Relaxed surfaces of YCrTeO6 (P-31c)

Miller indices refer to the conventional cell with roughly a = 5.2 Å, c = 9.8 Å. A slab's termination, or an adsorbate's site, needn't be the most stable one. Unless it was free, the lattice is the bulk crystal's, which may come from another functional.

A (0001) slab with OH added as an adsorbate (4 Cr, 1 H, 25 O, 4 Te and 4 Y atoms, net moment 1 μB), relaxed in r2SCAN with the first 25 atoms held:
38
Lattice="5.1172 0 0 0 8.8632 0 0 0 25.0289" pbc="T T F"
Y 0.09 0.104 6.986
O 1.44 2.55 7.638
O 4.097 1.665 7.73
O 4.471 4.432 7.741
O 1.611 6.219 7.692
O 4.183 7.303 7.749
O 2.023 8.842 7.704
Te 5.103 3.015 8.78
Cr 0.037 5.88 8.779
Cr 2.52 1.512 8.854
Te 2.566 7.338 8.859
O 0.893 1.619 9.899
O 3.514 2.849 9.899
O 0.71 4.395 9.899
O 3.451 6.05 9.899
O 0.956 7.281 9.899
O 3.269 8.827 9.899
Y 0 0 11.264
Y 2.559 4.432 11.264
O 1.848 0.036 12.63
O 4.162 1.582 12.63
O 1.666 2.813 12.63
O 4.407 4.468 12.63
O 1.603 6.014 12.63
O 4.225 7.244 12.63
Te 2.546 1.493 13.723
Cr 0.021 2.917 13.712
Te 0.027 5.908 13.686
Cr 2.594 7.476 13.764
O 3.214 8.808 14.717
O 1.031 1.705 14.813
O 3.515 2.776 14.795
O 0.61 4.454 14.819
O 3.576 6.101 14.785
O 1.089 7.085 14.764
Y 2.553 4.441 15.876
O 2.579 4.453 17.871
H 2.602 4.423 18.824

A (0001) slab with OH added as an adsorbate (4 Cr, 1 H, 25 O, 4 Te and 4 Y atoms, net moment 0.1 μB), relaxed in r2SCAN with the first 25 atoms held:
38
Lattice="5.1172 0 0 0 8.8632 0 0 0 25.0289" pbc="T T F"
Y 0.09 0.104 6.986
O 1.44 2.55 7.638
O 4.097 1.665 7.73
O 4.471 4.432 7.741
O 1.611 6.219 7.692
O 4.183 7.303 7.749
O 2.023 8.842 7.704
Te 5.103 3.015 8.78
Cr 0.037 5.88 8.779
Cr 2.52 1.512 8.854
Te 2.566 7.338 8.859
O 0.893 1.619 9.899
O 3.514 2.849 9.899
O 0.71 4.395 9.899
O 3.451 6.05 9.899
O 0.956 7.281 9.899
O 3.269 8.827 9.899
Y 0 0 11.264
Y 2.559 4.432 11.264
O 1.848 0.036 12.63
O 4.162 1.582 12.63
O 1.666 2.813 12.63
O 4.407 4.468 12.63
O 1.603 6.014 12.63
O 4.225 7.244 12.63
Cr 0.159 2.966 13.457
Te 0.078 6.02 13.628
Te 2.963 0.649 13.936
O 0.768 4.461 14.594
O 1.704 1.776 14.86
O 4.319 2.528 14.897
O 3.625 5.781 14.951
O 0.902 7.129 15.047
Y 2.621 3.692 15.384
Cr 2.426 6.784 15.896
O 2.975 7.967 16.773
O 2.158 5.267 17.003
H 1.361 5.355 17.533

A (0001) slab (4 Cr, 24 O, 4 Te and 4 Y atoms), relaxed in r2SCAN with the first 25 atoms held:
36
Lattice="5.1172 0 0 0 8.8632 0 0 0 25.0289" pbc="T T F"
Y 0.09 0.104 6.986
O 1.44 2.55 7.638
O 4.097 1.665 7.73
O 4.471 4.432 7.741
O 1.611 6.219 7.692
O 4.183 7.303 7.749
O 2.023 8.842 7.704
Te 5.103 3.015 8.78
Cr 0.037 5.88 8.779
Cr 2.52 1.512 8.854
Te 2.566 7.338 8.859
O 0.893 1.619 9.899
O 3.514 2.849 9.899
O 0.71 4.395 9.899
O 3.451 6.05 9.899
O 0.956 7.281 9.899
O 3.269 8.827 9.899
Y 0 0 11.264
Y 2.559 4.432 11.264
O 1.848 0.036 12.63
O 4.162 1.582 12.63
O 1.666 2.813 12.63
O 4.407 4.468 12.63
O 1.603 6.014 12.63
O 4.225 7.244 12.63
Te 2.572 1.417 13.748
Cr 0.038 2.919 13.674
Te 5.11 5.956 13.669
Cr 2.522 7.416 13.75
O 3.203 0 14.788
O 3.576 2.769 14.797
O 0.535 4.451 14.824
O 3.493 5.992 14.779
O 0.949 7.074 14.838
O 1.116 1.878 14.888
Y 2.468 4.329 15.544
